Relaxed structures: Si0.125Ge0.875/Si0.90625Ge0.09375 on Si(001)

Each layer is strained to the substrate's lattice, and an alloy is one quasirandom cell.

A superlattice of the two layers (Ge44Si52), relaxed in r2SCAN:
96
Lattice="7.682 0 0 0 7.682 0 0 0 33.6626" pbc="T T T"
Si 0.024 0.006 0.717
Ge 3.814 0.002 0.702
Ge 0 3.838 0.694
Ge 3.841 3.839 0.677
Si 1.899 0.006 2.117
Ge 5.783 0.005 2.118
Ge 1.926 3.837 2.142
Ge 5.756 3.836 2.142
Ge 1.944 1.888 3.574
Ge 5.736 1.914 3.599
Ge 1.918 5.795 3.55
Ge 5.763 5.767 3.576
Ge 0.005 1.917 5.019
Si 3.835 1.913 5.014
Ge 0.005 5.765 5.025
Ge 3.835 5.769 5.017
Ge 3.84 0.029 6.449
Ge 3.836 3.813 6.444
Ge 0 0.006 6.479
Ge 0.004 3.835 6.473
Ge 1.929 0.009 7.918
Ge 5.753 0.009 7.917
Ge 1.925 3.832 7.923
Ge 5.757 3.832 7.922
Ge 1.943 1.917 9.391
Ge 5.739 1.913 9.396
Ge 1.92 5.765 9.362
Ge 5.762 5.769 9.366
Ge 0.004 1.889 10.834
Si 3.838 1.914 10.81
Ge 0.004 5.795 10.835
Ge 3.838 5.766 10.812
Ge 3.813 0.028 12.249
Ge 3.84 3.812 12.226
Si 0.025 0.006 12.278
Ge 0 3.837 12.255
Si 1.903 0.011 13.671
Ge 5.779 0.01 13.67
Ge 1.929 3.832 13.695
Ge 5.752 3.831 13.695
Ge 1.943 1.888 15.133
Ge 1.923 5.795 15.099
Ge 5.758 5.767 15.123
Ge 5.736 1.914 15.157
Ge 0.004 1.916 16.582
Si 3.835 1.909 16.573
Ge 0.004 5.765 16.572
Ge 3.835 5.772 16.573
Si 3.836 3.816 17.944
Si 3.843 0.025 17.961
Si 0.005 3.842 17.971
Si 7.68 7.681 17.978
Si 1.925 0.005 19.312
Si 5.757 0.003 19.324
Si 1.927 3.836 19.316
Si 5.755 3.837 19.31
Si 1.922 1.916 20.678
Si 5.761 1.923 20.684
Si 1.926 5.765 20.665
Si 5.757 5.758 20.678
Si 0.004 1.917 22.036
Si 3.838 1.916 22.044
Si 0.009 5.764 22.028
Si 3.832 5.764 22.036
Si 0.029 3.841 23.379
Si 3.812 3.844 23.388
Si 0.005 7.681 23.399
Si 3.837 7.677 23.409
Si 1.917 0.003 24.776
Si 1.916 3.838 24.774
Ge 5.766 3.863 24.752
Si 5.766 7.661 24.755
Si 1.921 1.921 26.148
Si 1.898 5.761 26.126
Si 5.786 5.785 26.146
Ge 5.761 1.895 26.17
Si 0.029 1.919 27.539
Si 3.812 1.919 27.544
Si 0.005 5.765 27.517
Ge 3.838 5.764 27.52
Si 3.832 0.02 28.913
Si 0.003 3.845 28.885
Si 3.839 3.822 28.915
Si 0.01 7.679 28.888
Si 5.768 0.003 30.246
Si 1.912 3.844 30.261
Si 5.771 3.839 30.262
Si 1.915 7.679 30.262
Si 1.908 1.918 31.614
Si 5.775 1.911 31.618
Si 1.914 5.764 31.621
Si 5.769 5.772 31.616
Si 3.838 1.914 32.949
Si 0.004 1.893 32.985
Si 0.002 5.79 32.988
Si 3.84 5.768 32.955
